Relaxed crystal structures

Y4Ge (I41/amd), relaxed in r2SCAN:
{"group": "I4_1/amd", "origin": 2, "cell": {"a": 9.035, "c": 7.585}, "sites": [["Y", "16h", 0, 0.0549, 0.2168], ["Ge", "4a", 0, 0.75, 0.125]]}

Y4Ge (Pbcm), relaxed in r2SCAN:
{"group": "Pbcm", "cell": {"a": 6.433, "b": 7.572, "c": 12.322}, "sites": [["Y", "4c", 0.1091, 0.25, 0], ["Y", "8e", 0.6067, 0.113, 0.1126], ["Y", "4d", 0.1051, 0.9649, 0.25], ["Ge", "4d", 0.6876, 0.8057, 0.25]]}

Y4Ge (P-3m1), relaxed in r2SCAN:
{"group": "P-3m1", "cell": {"a": 3.763, "c": 12.672}, "sites": [["Ge", "1a", 0, 0, 0], ["Y", "2d", "1/3", "2/3", 0.1481], ["Y", "2d", "2/3", "1/3", 0.3869]]}

Y4Ge (I4/mmm), relaxed in r2SCAN:
{"group": "I4/mmm", "cell": {"a": 5.594, "c": 10.633}, "sites": [["Ge", "2a", 0, 0, 0], ["Y", "4c", 0, 0.5, 0], ["Y", "4e", 0, 0, 0.2621]]}

Y4Ge (P-1), relaxed in r2SCAN:
{"group": "P-1", "cell": {"a": 8.716, "b": 6.439, "c": 36.254, "alpha": 91.42, "beta": 93.06, "gamma": 89.41}, "sites": [["Ge", "2i", 0.609, 0.241, 0], ["Ge", "2i", 0.2133, 0.2647, 0.0788], ["Ge", "2i", 0.8208, 0.7501, 0.0796], ["Ge", "2i", 0.7225, 0.275, 0.1229], ["Ge", "2i", 0.3334, 0.7647, 0.1235], ["Ge", "2i", 0.1535, 0.2609, 0.1989], ["Ge", "2i", 0.9332, 0.8083, 0.1995], ["Y", "2i", 0.2437, 0.2421, -0.0002], ["Y", "2i", 0.8898, 0.2646, 0.0492], ["Y", "2i", 0.1329, 0.753, 0.0496], ["Y", "2i", 0.5188, 0.0084, 0.0688], ["Y", "2i", 0.5125, 0.509, 0.0659], ["Y", "2i", 0.0255, 0.0175, 0.1316], ["Y", "2i", 0.0326, 0.5191, 0.1373], ["Y", "2i", 0.4116, 0.2679, 0.1515], ["Y", "2i", 0.6537, 0.7605, 0.1547], ["Y", "2i", 0.7911, 0.2547, 0.2027], ["Y", "2i", 0.3009, 0.7868, 0.2045], ["Y", "2i", 0.4408, 0.2963, 0.2476], ["Y", "2i", 0.6723, 0.8102, 0.2599], ["Y", "2i", 0.0972, 0.0506, 0.2714], ["Y", "2i", 0.0318, 0.5384, 0.2576], ["Y", "2i", 0.7727, 0.3065, 0.3108], ["Y", "2i", 0.3284, 0.6594, 0.3094], ["Y", "2i", 0.9456, 0.8126, 0.3436], ["Y", "2i", 0.4512, 0.1248, 0.3393], ["Y", "2i", 0.1147, 0.3246, 0.3662], ["Y", "2i", 0.6118, 0.6452, 0.3729], ["Y", "2i", 0.2691, 0.8315, 0.4041], ["Y", "2i", 0.7766, 0.1512, 0.4052], ["Y", "2i", 0.4314, 0.3289, 0.4335], ["Y", "2i", 0.9336, 0.643, 0.4362], ["Y", "2i", 0.5944, 0.8379, 0.4671], ["Y", "2i", 0.0887, 0.156, 0.469], ["Y", "2i", 0.7449, 0.345, 0.5]]}

Y4Ge (P-421c), relaxed in r2SCAN:
{"group": "P-42_1c", "cell": {"a": 6.506, "c": 7.058}, "sites": [["Y", "8e", 0.3505, 0.2455, 0.1623], ["Ge", "2a", 0, 0, 0]]}

Y4Ge (P21/c), relaxed in r2SCAN:
{"group": "P2_1/a", "cell": {"a": 7.535, "b": 6.4, "c": 12.54, "beta": 99.75}, "sites": [["Y", "4e", 0.8294, 0.3525, 0.043], ["Y", "4e", 0.0206, 0.8569, 0.1916], ["Y", "4e", 0.9145, 0.3478, 0.3315], ["Y", "4e", 0.7955, 0.8455, 0.429], ["Ge", "4e", 0.1761, 0.431, 0.1878]]}

Y5Ge (Pnma), relaxed in r2SCAN:
{"group": "Pnma", "cell": {"a": 7.464, "b": 15.412, "c": 6.403}, "sites": [["Y", "8d", 0.8163, 0.0576, 0.8458], ["Y", "8d", 0.9601, 0.1349, 0.3484], ["Y", "4c", 0.1062, 0.25, 0.8545], ["Ge", "4c", 0.2636, 0.25, 0.4324]]}

Y4Ge (P21/c), relaxed in r2SCAN:
{"group": "P2_1/a", "cell": {"a": 7.534, "b": 6.392, "c": 24.948, "beta": 97.68}, "sites": [["Y", "4e", 0.8285, 0.3521, 0.022], ["Y", "4e", 0.0096, 0.86, 0.0947], ["Y", "4e", 0.8921, 0.3502, 0.1677], ["Y", "4e", 0.2735, 0.6488, 0.2108], ["Y", "4e", 0.1584, 0.1426, 0.2855], ["Y", "4e", 0.3348, 0.6534, 0.3548], ["Y", "4e", 0.5031, 0.1563, 0.4051], ["Y", "4e", 0.6657, 0.6581, 0.4735], ["Ge", "4e", 0.1644, 0.4299, 0.0946], ["Ge", "4e", 0.0009, 0.5679, 0.2831]]}

Y4Ge (P21/c), no spin, relaxed in r2SCAN:
{"group": "P2_1/a", "cell": {"a": 7.586, "b": 6.392, "c": 24.706, "beta": 97.42}, "sites": [["Y", "4e", 0.8309, 0.3495, 0.022], ["Y", "4e", 0.0102, 0.8644, 0.0949], ["Y", "4e", 0.8927, 0.348, 0.1689], ["Y", "4e", 0.2684, 0.6527, 0.2117], ["Y", "4e", 0.1521, 0.1389, 0.2873], ["Y", "4e", 0.328, 0.6501, 0.3572], ["Y", "4e", 0.4929, 0.1521, 0.407], ["Y", "4e", 0.6686, 0.6465, 0.4751], ["Ge", "4e", 0.1638, 0.4329, 0.0952], ["Ge", "4e", -0.0049, 0.5669, 0.2844]]}

Y4Ge (P21/c), relaxed in r2SCAN:
{"group": "P2_1/c", "cell": {"a": 49.486, "b": 6.389, "c": 7.528, "beta": 91.01}, "sites": [["Y", "4e", 0.011, 0.1479, 0.1827], ["Y", "4e", 0.0474, 0.64, 0.0375], ["Y", "4e", 0.0837, 0.1486, 0.1916], ["Y", "4e", 0.1056, 0.6479, 0.332], ["Y", "4e", 0.1421, 0.1399, 0.485], ["Y", "4e", 0.1784, 0.6493, 0.3389], ["Y", "4e", 0.2002, 0.1484, 0.2028], ["Y", "4e", 0.2368, 0.6401, 0.0587], ["Y", "4e", 0.2733, 0.1504, 0.2137], ["Y", "4e", 0.2947, 0.6488, 0.3541], ["Y", "4e", 0.3323, 0.1432, 0.5064], ["Y", "4e", 0.3666, 0.6531, 0.3644], ["Y", "4e", 0.3924, 0.1561, 0.2231], ["Y", "4e", 0.4257, 0.6596, 0.0935], ["Y", "4e", 0.4539, 0.1611, 0.9537], ["Y", "4e", 0.4855, 0.6623, 0.8203], ["Ge", "4e", 0.0473, 0.0701, 0.8826], ["Ge", "4e", 0.1419, 0.5703, 0.6397], ["Ge", "4e", 0.2366, 0.0703, 0.9042], ["Ge", "4e", 0.3309, 0.5677, 0.6627]]}

Y3Ge (Pnma), relaxed in r2SCAN:
{"group": "Pnma", "cell": {"a": 7.663, "b": 9.291, "c": 6.391}, "sites": [["Y", "8d", 0.8204, 0.058, 0.3515], ["Y", "4c", 0.9676, 0.25, 0.8619], ["Ge", "4c", 0.1238, 0.25, 0.4313]]}
